Relaxed structures: HfCu3S4

In HfCu3S4, a fraction x of the S atoms was replaced by Se. Every composition used one cell of 8 atoms with 4 of these sites, and the atoms and the lattice relaxed.

HfCu3S4 (P-43m), relaxed in AM05 (VASP):
{"group": "P-43m", "cell": {"a": 5.493}, "sites": [["Cu", "3c", 0, 0.5, 0.5], ["Hf", "1b", 0.5, 0.5, 0.5], ["S", "4e", 0.2514, 0.2514, 0.2514]]}

HfCu3S4 (P-43m), relaxed in r2SCAN-L (VASP):
{"group": "P-43m", "cell": {"a": 5.546}, "sites": [["Cu", "3c", 0, 0.5, 0.5], ["Hf", "1b", 0.5, 0.5, 0.5], ["S", "4e", 0.252, 0.252, 0.252]]}

HfCu3S4 (P-43m), relaxed in HSEsol (our DFT code):
{"group": "P-43m", "cell": {"a": 5.524}, "sites": [["Cu", "3c", 0, 0.5, 0.5], ["Hf", "1b", 0.5, 0.5, 0.5], ["S", "4e", 0.2537, 0.2537, 0.2537]]}

HfCu3SeS3 (R3m), relaxed in PBEsol (our DFT code):
{"group": "R3m", "cell": {"a": 7.791, "c": 9.454}, "sites": [["Cu", "9b", 0.1708, 0.3416, 0.3378], ["Hf", "3a", 0, 0, 0.4966], ["S", "9b", 0.0037, 0.5019, 0.2526], ["Se", "3a", 0, 0, 0.2323]]}

HfCu3SeS3 (R3m), relaxed in AM05 (VASP):
{"group": "R3m", "cell": {"a": 7.847, "c": 9.516}, "sites": [["Cu", "9b", 0.1709, 0.3417, 0.3378], ["Hf", "3a", 0, 0, 0.4968], ["S", "9b", 0.0071, 0.5036, 0.2516], ["Se", "3a", 0, 0, 0.235]]}

HfCu3SeS3 (R3m), relaxed in r2SCAN+SOC (our DFT code):
{"group": "R3m", "cell": {"a": 7.893, "c": 9.615}, "sites": [["Cu", "9b", 0.1709, 0.3419, 0.3381], ["Hf", "3a", 0, 0, 0.4966], ["S", "9b", 0.008, 0.504, 0.2508], ["Se", "3a", 0, 0, 0.2366]]}

HfCu3SeS3 (R3m), relaxed in HSE06 (our DFT code):
{"group": "R3m", "cell": {"a": 8.005, "c": 9.837}, "sites": [["Cu", "9b", 0.1716, 0.3433, 0.3389], ["Hf", "3a", 0, 0, 0.4963], ["S", "9b", 0.0138, 0.5069, 0.2483], ["Se", "3a", 0, 0, 0.2423]]}

HfCu3Se2S2 (Cmm2), relaxed in PBEsol (our DFT code):
{"group": "Cmm2", "cell": {"a": 7.796, "b": 7.831, "c": 5.535}, "sites": [["Cu", "2b", 0, 0.5, 0.0075], ["Cu", "4c", 0.25, 0.25, 0.4827], ["Hf", "2b", 0, 0.5, 0.5068], ["S", "4e", 0, 0.2559, 0.2498], ["Se", "4d", 0.2337, 0, 0.7603]]}

HfCu3Se2S2 (Cmm2), relaxed in AM05 (VASP):
{"group": "Cmm2", "cell": {"a": 7.845, "b": 7.892, "c": 5.577}, "sites": [["Cu", "2b", 0, 0.5, 0.008], ["Cu", "4c", 0.25, 0.25, 0.4825], ["Hf", "2b", 0, 0.5, 0.5066], ["S", "4e", 0, 0.2585, 0.2526], ["Se", "4d", 0.2364, 0, 0.7576]]}

HfCu3Se2S2 (Cmm2), relaxed in r2SCAN+SOC (our DFT code):
{"group": "Cmm2", "cell": {"a": 7.929, "b": 7.931, "c": 5.617}, "sites": [["Cu", "2b", 0, 0.5, 0.0072], ["Cu", "4c", 0.25, 0.25, 0.4818], ["Hf", "2b", 0, 0.5, 0.507], ["S", "4e", 0, 0.2589, 0.2541], ["Se", "4d", 0.2382, 0, 0.757]]}

HfCu3Se2S2 (Cmm2), relaxed in r2SCAN-L (VASP):
{"group": "Cmm2", "cell": {"a": 7.941, "b": 7.945, "c": 5.622}, "sites": [["Cu", "2b", 0, 0.5, 0.0073], ["Cu", "4c", 0.25, 0.25, 0.4812], ["Hf", "2b", 0, 0.5, 0.5073], ["S", "4e", 0, 0.2586, 0.2536], ["Se", "4d", 0.2372, 0, 0.7579]]}

HfCu3Se2S2 (Cmm2), relaxed in HSE06 (our DFT code) (doubtful: it relaxed to a cell whose proportions differ from the given one's by over 8%):
{"group": "Cmm2", "cell": {"a": 7.669, "b": 8.28, "c": 5.759}, "sites": [["Cu", "2b", 0, 0.5, 0.9912], ["Cu", "4c", 0.25, 0.25, 0.5254], ["Hf", "2b", 0, 0.5, 0.4901], ["S", "4d", 0.2443, 0.5, 0.7412], ["Se", "4e", 0, 0.2491, 0.2428]]}

HfCu3Se2S2 (Cmm2), relaxed in HSEsol (our DFT code) (doubtful: it relaxed to a cell whose proportions differ from the given one's by over 8%):
{"group": "Cmm2", "cell": {"a": 7.451, "b": 8.16, "c": 5.658}, "sites": [["Cu", "2b", 0, 0.5, 0.9904], ["Cu", "4c", 0.25, 0.25, 0.5286], ["Hf", "2b", 0, 0.5, 0.4877], ["S", "4d", 0.2496, 0.5, 0.7442], ["Se", "4e", 0, 0.2462, 0.2382]]}

HfCu3Se3S (R3m), relaxed in PBEsol (our DFT code):
{"group": "R3m", "cell": {"a": 7.864, "c": 9.657}, "sites": [["Cu", "9b", 0.1708, 0.3415, 0.3378], ["Hf", "3a", 0, 0, 0.4964], ["S", "3a", 0, 0, 0.7436], ["Se", "9b", 0.0173, 0.5086, 0.7489]]}

HfCu3Se3S (R3m), relaxed in AM05 (VASP):
{"group": "R3m", "cell": {"a": 7.919, "c": 9.74}, "sites": [["Cu", "9b", 0.1709, 0.3417, 0.3376], ["Hf", "3a", 0, 0, 0.4966], ["S", "3a", 0, 0, 0.7408], ["Se", "9b", 0.0134, 0.5067, 0.7499]]}

HfCu3Se3S (R3m), relaxed in r2SCAN+SOC (our DFT code):
{"group": "R3m", "cell": {"a": 7.996, "c": 9.776}, "sites": [["Cu", "9b", 0.0084, 0.5042, 0.9951], ["Hf", "3a", 0, 0, 0.5039], ["S", "3a", 0, 0, 0.2599], ["Se", "9b", 0.1723, 0.3447, 0.5837]]}

HfCu3Se3S (R3m), relaxed in HSE06 (our DFT code) (doubtful: this method may have relaxed the cell to another structure than the given one):
{"group": "R3m", "cell": {"a": 8.197, "c": 9.698}, "sites": [["Cu", "9b", 0.0114, 0.5057, 0.9921], ["Hf", "3a", 0, 0, 0.5076], ["S", "3a", 0, 0, 0.2628], ["Se", "9b", 0.1687, 0.3373, 0.5845]]}

HfCu3Se4 (P-43m), relaxed in PBEsol (our DFT code):
{"group": "P-43m", "cell": {"a": 5.603}, "sites": [["Cu", "3c", 0, 0.5, 0.5], ["Hf", "1b", 0.5, 0.5, 0.5], ["Se", "4e", 0.2404, 0.2404, 0.2404]]}

HfCu3Se4 (P-43m), relaxed in AM05 (VASP):
{"group": "P-43m", "cell": {"a": 5.648}, "sites": [["Cu", "3c", 0, 0.5, 0.5], ["Hf", "1b", 0.5, 0.5, 0.5], ["Se", "4e", 0.2435, 0.2435, 0.2435]]}

HfCu3Se4 (P-43m), relaxed in r2SCAN+SOC (our DFT code):
{"group": "P-43m", "cell": {"a": 5.691}, "sites": [["Cu", "3c", 0, 0.5, 0.5], ["Hf", "1b", 0.5, 0.5, 0.5], ["Se", "4e", 0.2447, 0.2447, 0.2447]]}

HfCu3Se4 (P-43m), relaxed in r2SCAN-L (VASP):
{"group": "P-43m", "cell": {"a": 5.711}, "sites": [["Cu", "3c", 0, 0.5, 0.5], ["Hf", "1b", 0.5, 0.5, 0.5], ["Se", "4e", 0.2445, 0.2445, 0.2445]]}

HfCu3Se4 (P-43m), relaxed in HSE06 (our DFT code):
{"group": "P-43m", "cell": {"a": 5.785}, "sites": [["Cu", "3c", 0, 0.5, 0.5], ["Hf", "1b", 0.5, 0.5, 0.5], ["Se", "4e", 0.2497, 0.2497, 0.2497]]}

HfCu3Se4 (P-43m), relaxed in HSEsol (our DFT code):
{"group": "P-43m", "cell": {"a": 5.656}, "sites": [["Cu", "3c", 0, 0.5, 0.5], ["Hf", "1b", 0.5, 0.5, 0.5], ["Se", "4e", 0.2446, 0.2446, 0.2446]]}
